Relaxed structures: I4/mmm Ba2ZrO4(110) on Pnma Sb2S3(101)

3 cells of Ba2ZrO4(110) on 2 of Sb2S3(101), with [1-1-1] along [010]; the film is strained by +4.7% and −1.4% in the plane and −0.9% along its normal. The learned potential PET-MAD placed the film on the substrate, for up to three pairs of terminations. DFT then relaxed up to 6 Å on each side of the interface, with the rest of the substrate held and the rest of the film rigid, and the same atoms of each slab alone.

The interface (42 Ba, 84 O, 72 S, 48 Sb and 21 Zr atoms), relaxed in r2SCAN+rVV10:
267
Lattice="7.6777 0 0 0 16.0262 0 0 0 60.48" pbc="T T F"
S 2.878 14.323 7.402
S 6.717 14.323 7.402
S 0.963 11.507 8.721
S 4.802 11.507 8.721
Sb 0.959 13.998 8.979
Sb 4.797 13.998 8.979
S 0.954 8.05 9.119
S 4.793 8.05 9.119
Sb 2.872 6.458 9.472
Sb 6.711 6.458 9.472
Sb 2.887 10.725 10.413
Sb 6.726 10.725 10.413
S 0.957 4.126 10.49
S 4.796 4.126 10.49
Sb 2.879 2.115 10.972
Sb 6.718 2.115 10.972
S 2.88 12.975 11.372
S 6.719 12.975 11.372
S 0.958 0.448 11.757
S 4.797 0.448 11.757
S 2.874 6.793 11.932
S 6.713 6.793 11.932
S 0.963 10.221 12.498
S 4.802 10.221 12.498
Sb 0.95 5.087 12.752
Sb 4.789 5.087 12.752
S 2.881 3.066 13.229
S 6.72 3.066 13.229
Sb 0.956 12.537 13.331
Sb 4.795 12.537 13.331
Sb 0.96 0.814 14.268
Sb 4.799 0.814 14.268
S 2.879 15.173 14.407
S 6.718 15.173 14.407
Sb 2.879 9.296 14.727
Sb 6.718 9.296 14.727
S 2.879 11.801 15.053
S 6.718 11.801 15.053
S 2.879 6.206 15.38
S 6.718 6.206 15.38
S 0.96 9.19 16.397
S 4.799 9.19 16.397
S 0.96 3.594 16.724
S 4.799 3.594 16.724
Sb 0.96 6.1 17.05
Sb 4.799 6.1 17.05
S 0.96 0.222 17.37
S 4.799 0.222 17.37
Sb 2.879 14.581 17.509
Sb 6.718 14.581 17.509
Sb 2.879 2.832 18.433
Sb 6.718 2.832 18.433
S 0.96 12.333 18.516
S 4.799 12.333 18.516
Sb 2.879 10.304 18.985
Sb 6.718 10.304 18.985
S 2.879 5.137 19.317
S 6.718 5.137 19.317
S 0.96 8.61 19.781
S 4.799 8.61 19.781
S 2.879 14.956 20.008
S 6.718 14.956 20.008
S 0.96 2.402 20.471
S 4.799 2.402 20.471
Sb 0.96 13.263 20.804
Sb 4.799 13.263 20.804
S 2.879 11.233 21.273
S 6.718 11.233 21.273
Sb 0.96 4.708 21.356
Sb 4.799 4.708 21.356
Sb 0.96 8.985 22.28
Sb 4.799 8.985 22.28
S 2.879 7.317 22.418
S 6.718 7.317 22.418
Sb 2.879 1.44 22.739
Sb 6.718 1.44 22.739
S 2.879 3.946 23.065
S 6.718 3.946 23.065
S 2.879 14.377 23.391
S 6.718 14.377 23.391
S 0.96 1.334 24.409
S 4.799 1.334 24.409
S 0.96 11.765 24.735
S 4.799 11.765 24.735
Sb 0.96 14.271 25.061
Sb 4.799 14.271 25.061
S 0.96 8.393 25.382
S 4.799 8.393 25.382
Sb 2.879 6.726 25.52
Sb 6.718 6.726 25.52
Sb 2.891 10.989 26.409
Sb 6.73 10.997 26.376
S 4.771 4.53 26.586
S 0.943 4.241 26.693
Sb 2.674 2.348 27.259
S 2.913 13.305 27.285
S 6.695 13.3 27.318
Sb 6.648 2.125 27.406
S 0.922 0.696 28.04
S 2.799 7.084 28.028
S 6.788 7.058 28.021
S 4.869 0.428 28.389
S 0.989 10.608 28.408
S 4.768 10.616 28.389
Sb 4.776 5.306 28.863
Sb 0.955 5.427 28.86
Sb 4.829 12.914 29.258
Sb 0.962 12.874 29.43
S 2.927 3.402 29.479
S 6.63 3.425 29.507
Sb 6.737 9.551 30.368
Sb 2.903 9.537 30.496
Sb 4.755 1.044 30.753
S 6.793 11.993 30.947
S 2.818 11.98 31.034
Sb 0.93 1.217 31.287
S 2.842 15.518 31.254
S 6.709 15.565 31.591
S 0.9 8.864 31.908
S 4.845 9.44 32.098
O 1.02 1.607 33.197
O 3.43 6.787 33.529
O 5.854 12.34 33.577
Ba 3.487 11.89 34.425
O 3.667 2.53 34.499
O 7.616 4.192 34.492
Ba 0.999 6.725 34.534
Zr 4.155 8.32 34.519
Ba 7.362 10.422 34.517
Ba 6.082 1.342 34.605
Zr 1.687 3.131 34.619
Ba 4.936 5.038 34.571
O 0.981 13.18 34.623
Zr 6.636 13.793 34.574
Ba 2.333 15.58 34.611
O 6.141 7.661 34.742
O 2.405 9.462 34.737
O 4.92 15.004 34.814
O 2.412 4.67 35.806
O 4.994 10.067 35.779
O 7.551 15.5 35.756
O 1.16 2.011 36.102
O 3.698 7.362 36.226
O 6.263 12.797 36.248
Zr 0.382 0.512 37.437
O 6.144 1.497 37.405
Zr 2.953 5.894 37.44
O 1 6.728 37.421
Ba 6.124 7.795 37.443
Ba 2.35 9.383 37.445
O 7.455 10.342 37.434
Zr 5.484 11.223 37.407
O 3.552 12.118 37.427
Ba 3.583 2.426 37.511
Ba 7.463 4.049 37.507
O 4.888 4.915 37.457
Ba 0.972 13.051 37.458
Ba 4.856 14.685 37.517
O 2.32 15.67 37.453
O 1.022 1.877 38.911
O 2.3 4.551 38.91
O 3.581 7.219 38.911
O 4.86 9.893 38.91
O 6.14 12.561 38.911
O 7.419 15.235 38.91
Ba 6.177 1.345 40.376
O 3.621 2.329 40.374
Zr 1.662 3.215 40.374
O 7.38 4.101 40.371
Ba 4.823 5.082 40.375
Ba 1.058 6.687 40.376
O 6.18 7.671 40.374
Zr 4.221 8.557 40.374
O 2.261 9.443 40.371
Ba 7.382 10.425 40.375
Ba 3.618 12.029 40.376
O 1.062 13.013 40.374
Zr 6.781 13.899 40.374
O 4.821 14.785 40.371
Ba 2.264 15.767 40.375
O 1.021 1.88 41.839
O 2.301 4.548 41.84
O 3.58 7.222 41.839
O 4.861 9.89 41.84
O 6.139 12.564 41.839
O 7.42 15.232 41.84
Zr 0.383 0.543 43.303
O 6.1 1.43 43.3
Ba 3.543 2.412 43.304
Ba 7.456 4.016 43.304
O 4.9 5 43.303
Zr 2.942 5.886 43.303
O 0.982 6.772 43.3
Ba 6.102 7.754 43.304
Ba 2.338 9.358 43.304
O 7.46 10.342 43.303
Zr 5.501 11.228 43.303
O 3.541 12.114 43.3
Ba 0.984 13.096 43.304
Ba 4.897 14.7 43.304
O 2.341 15.684 43.303
O 1.022 1.877 44.769
O 2.3 4.551 44.767
O 3.581 7.219 44.769
O 4.86 9.893 44.767
O 6.14 12.561 44.769
O 7.419 15.235 44.767
Ba 6.177 1.345 46.233
O 3.621 2.329 46.232
Zr 1.662 3.215 46.231
O 7.38 4.101 46.229
Ba 4.823 5.082 46.233
Ba 1.058 6.687 46.233
O 6.18 7.671 46.232
Zr 4.221 8.557 46.231
O 2.261 9.443 46.229
Ba 7.382 10.425 46.233
Ba 3.618 12.029 46.233
O 1.062 13.013 46.232
Zr 6.781 13.899 46.231
O 4.821 14.785 46.229
Ba 2.264 15.767 46.233
O 1.021 1.88 47.696
O 2.301 4.548 47.697
O 3.58 7.222 47.696
O 4.861 9.89 47.697
O 6.139 12.564 47.696
O 7.42 15.232 47.697
Ba 7.459 4.03 49.131
Ba 2.341 9.373 49.131
Ba 4.9 14.715 49.131
Zr 0.381 0.525 49.186
O 6.11 1.441 49.203
Ba 3.552 2.425 49.15
O 4.902 4.978 49.18
Zr 2.94 5.867 49.186
O 0.992 6.783 49.203
Ba 6.111 7.767 49.15
O 7.461 10.32 49.18
Zr 5.499 11.209 49.186
O 3.551 12.125 49.203
Ba 0.992 13.109 49.15
O 2.343 15.662 49.18
O 1.144 2.07 50.39
O 3.703 7.412 50.39
O 6.263 12.754 50.39
O 2.415 4.733 50.813
O 4.974 10.075 50.813
O 7.533 15.417 50.813
O 7.549 4.21 52.043
O 2.431 9.552 52.043
O 4.99 14.894 52.043
Ba 6.095 1.275 52.062
O 3.609 2.499 52.065
Zr 1.564 2.983 52.079
Ba 4.838 4.947 52.061
Ba 0.976 6.617 52.062
O 6.168 7.841 52.065
Zr 4.124 8.325 52.079
Ba 7.398 10.289 52.061
Ba 3.536 11.959 52.062
O 1.05 13.183 52.065
Zr 6.683 13.667 52.079
Ba 2.279 15.631 52.061
O 0.857 1.475 53.104
O 3.416 6.817 53.104
O 5.975 12.159 53.104

The strained slab of I4/mmm Ba2ZrO4(110) alone (42 Ba, 84 O and 21 Zr atoms), relaxed in r2SCAN+rVV10:
147
Lattice="7.6777 0 0 0 16.0262 0 0 0 33.6" pbc="T T F"
O 0.872 1.55 6.99
O 3.432 6.892 6.99
O 5.991 12.234 6.99
Zr 1.577 3.042 8.037
Zr 4.136 8.384 8.037
Zr 6.696 13.726 8.037
Ba 6.119 1.337 8.052
O 3.615 2.546 8.073
O 7.549 4.249 8.107
Ba 4.843 5.015 8.06
Ba 1.001 6.679 8.052
O 6.175 7.888 8.073
O 2.431 9.591 8.107
Ba 7.402 10.357 8.06
Ba 3.56 12.021 8.052
O 1.056 13.231 8.073
O 4.99 14.933 8.107
Ba 2.283 15.699 8.06
O 2.413 4.774 9.296
O 4.972 10.116 9.296
O 7.531 15.457 9.296
O 1.156 2.094 9.706
O 3.715 7.435 9.706
O 6.275 12.778 9.706
Zr 0.385 0.565 10.925
O 6.128 1.489 10.897
O 4.898 5.01 10.929
Zr 2.945 5.907 10.925
O 1.01 6.831 10.897
O 7.458 10.352 10.929
Zr 5.504 11.249 10.925
O 3.569 12.173 10.897
O 2.339 15.694 10.929
Ba 3.557 2.462 10.954
Ba 7.468 4.07 10.969
Ba 6.116 7.804 10.954
Ba 2.349 9.412 10.969
Ba 0.998 13.146 10.954
Ba 4.909 14.754 10.969
O 1.027 1.92 12.409
O 2.306 4.594 12.408
O 3.586 7.262 12.409
O 4.865 9.936 12.408
O 6.146 12.604 12.409
O 7.425 15.278 12.408
Ba 6.182 1.387 13.874
O 3.626 2.371 13.872
Zr 1.668 3.257 13.872
O 7.386 4.144 13.87
Ba 4.828 5.125 13.873
Ba 1.064 6.729 13.874
O 6.186 7.713 13.872
Zr 4.227 8.599 13.872
O 2.267 9.486 13.87
Ba 7.388 10.467 13.873
Ba 3.623 12.071 13.874
O 1.067 13.055 13.872
Zr 6.786 13.941 13.872
O 4.826 14.828 13.87
Ba 2.269 15.809 13.873
O 1.026 1.923 15.336
O 2.307 4.591 15.338
O 3.586 7.265 15.336
O 4.866 9.933 15.338
O 6.145 12.607 15.336
O 7.425 15.275 15.338
Zr 0.388 0.586 16.801
O 6.106 1.473 16.798
Ba 3.549 2.454 16.802
Ba 7.462 4.058 16.802
O 4.906 5.042 16.801
Zr 2.947 5.928 16.801
O 0.987 6.815 16.798
Ba 6.108 7.796 16.802
Ba 2.343 9.4 16.802
O 7.465 10.384 16.801
Zr 5.507 11.27 16.801
O 3.547 12.157 16.798
Ba 0.989 13.138 16.802
Ba 4.903 14.742 16.802
O 2.347 15.726 16.801
O 1.027 1.92 18.266
O 2.306 4.594 18.265
O 3.586 7.262 18.266
O 4.865 9.936 18.265
O 6.146 12.604 18.266
O 7.425 15.278 18.265
Ba 6.182 1.387 19.731
O 3.626 2.371 19.73
Zr 1.668 3.257 19.73
O 7.386 4.144 19.727
Ba 4.828 5.125 19.731
Ba 1.064 6.729 19.731
O 6.186 7.713 19.73
Zr 4.227 8.599 19.73
O 2.267 9.486 19.727
Ba 7.388 10.467 19.731
Ba 3.623 12.071 19.731
O 1.067 13.055 19.73
Zr 6.786 13.941 19.73
O 4.826 14.828 19.727
Ba 2.269 15.809 19.731
O 1.026 1.923 21.194
O 2.307 4.591 21.195
O 3.586 7.265 21.194
O 4.866 9.933 21.195
O 6.145 12.607 21.194
O 7.425 15.275 21.195
Ba 3.557 2.467 22.648
Ba 7.465 4.073 22.628
Ba 6.116 7.809 22.648
Ba 2.346 9.415 22.628
Ba 0.998 13.151 22.648
Ba 4.905 14.757 22.628
Zr 0.386 0.567 22.684
O 6.115 1.483 22.701
O 4.907 5.02 22.678
Zr 2.946 5.909 22.684
O 0.997 6.825 22.701
O 7.467 10.362 22.678
Zr 5.505 11.251 22.684
O 3.556 12.167 22.701
O 2.348 15.704 22.678
O 1.15 2.113 23.888
O 3.709 7.455 23.888
O 6.268 12.797 23.888
O 2.42 4.776 24.311
O 4.979 10.118 24.311
O 7.539 15.46 24.311
O 7.555 4.252 25.541
O 2.436 9.594 25.541
O 4.995 14.936 25.541
Ba 6.1 1.318 25.56
O 3.614 2.541 25.563
Zr 1.57 3.025 25.577
Ba 4.844 4.989 25.559
Ba 0.982 6.66 25.56
O 6.173 7.883 25.563
Zr 4.129 8.367 25.577
Ba 7.403 10.332 25.559
Ba 3.541 12.002 25.56
O 1.055 13.225 25.563
Zr 6.688 13.71 25.577
Ba 2.285 15.674 25.559
O 0.862 1.518 26.602
O 3.421 6.86 26.602
O 5.981 12.202 26.602
